Relaxed surfaces of C9Be19B2 (R3m)

Miller indices refer to the conventional cell with roughly a = 3.0 Å, c = 149.4 Å. A slab's termination, or an adsorbate's site, needn't be the most stable one. Unless it was free, the lattice is the bulk crystal's, which may come from another functional.

A (0001) slab (4 B, 38 Be and 18 C atoms), relaxed in r2SCAN with the first 48 atoms held:
60
Lattice="3.0509 0 0 -1.5254 2.6421 0 0 0 62.2194" pbc="T T F"
B 0 1.761 11.783
B 0 0 12.33
Be 1.525 0.881 13.071
Be 0 0 14.339
C 1.525 0.881 14.956
Be 0 1.761 15.575
Be 1.525 0.881 16.827
C 0 1.761 17.455
Be 0 0 18.073
Be 0 1.761 19.322
C 0 0 19.951
Be 1.525 0.881 20.569
Be 0 0 21.818
C 1.525 0.881 22.447
Be 0 1.761 23.065
Be 1.525 0.881 24.314
C 0 1.761 24.942
Be 0 0 25.561
Be 0 1.761 26.809
C 0 0 27.438
Be 1.525 0.881 28.056
Be 0 0 29.305
C 1.525 0.881 29.934
Be 0 1.761 30.552
Be 1.525 0.881 31.801
C 0 1.761 32.43
Be 0 0 33.048
Be 0 1.761 34.297
C 0 0 34.925
Be 1.525 0.881 35.544
Be 0 0 36.792
C 1.525 0.881 37.421
Be 0 1.761 38.04
Be 1.525 0.881 39.288
C 0 1.761 39.917
Be 0 0 40.535
Be 0 1.761 41.784
C 0 0 42.413
Be 1.525 0.881 43.031
Be 0 0 44.28
C 1.525 0.881 44.909
Be 0 1.761 45.527
Be 1.525 0.881 46.776
C 0 1.761 47.405
Be 0 0 48.023
Be 0 1.761 49.272
C 0 0 49.901
Be 1.525 0.881 50.519
Be 0 0 6.784
C 1.525 0.881 7.279
Be 0 1.761 7.886
B 1.525 0.881 9.283
B 0 1.761 9.78
Be 0 0 10.501
Be 0 0 51.772
C 1.525 0.881 52.397
Be 0 1.761 53.009
Be 1.525 0.881 54.295
C 0 1.761 54.924
Be 0 0 55.396
